Relaxed crystal structures

IrBe3 (Pm-3n), relaxed in r2SCAN:
{"group": "Pm-3n", "cell": {"a": 4.291}, "sites": [["Be", "6c", 0.25, 0, 0.5], ["Ir", "2a", 0, 0, 0]]}

Be (Pm-3n), relaxed in r2SCAN:
{"group": "Pm-3n", "cell": {"a": 4.009}, "sites": [["Be", "6c", 0.25, 0, 0.5], ["Be", "2a", 0, 0, 0]]}

PdBe3 (Pm-3n), relaxed in r2SCAN:
{"group": "Pm-3n", "cell": {"a": 4.317}, "sites": [["Be", "6c", 0.25, 0, 0.5], ["Pd", "2a", 0, 0, 0]]}

IrAl3 (Pm-3n), relaxed in r2SCAN:
{"group": "Pm-3n", "cell": {"a": 4.865}, "sites": [["Al", "6c", 0.25, 0, 0.5], ["Ir", "2a", 0, 0, 0]]}

CuBe3 (Pm-3n), relaxed in r2SCAN:
{"group": "Pm-3n", "cell": {"a": 4.153}, "sites": [["Be", "6c", 0.25, 0, 0.5], ["Cu", "2a", 0, 0, 0]]}
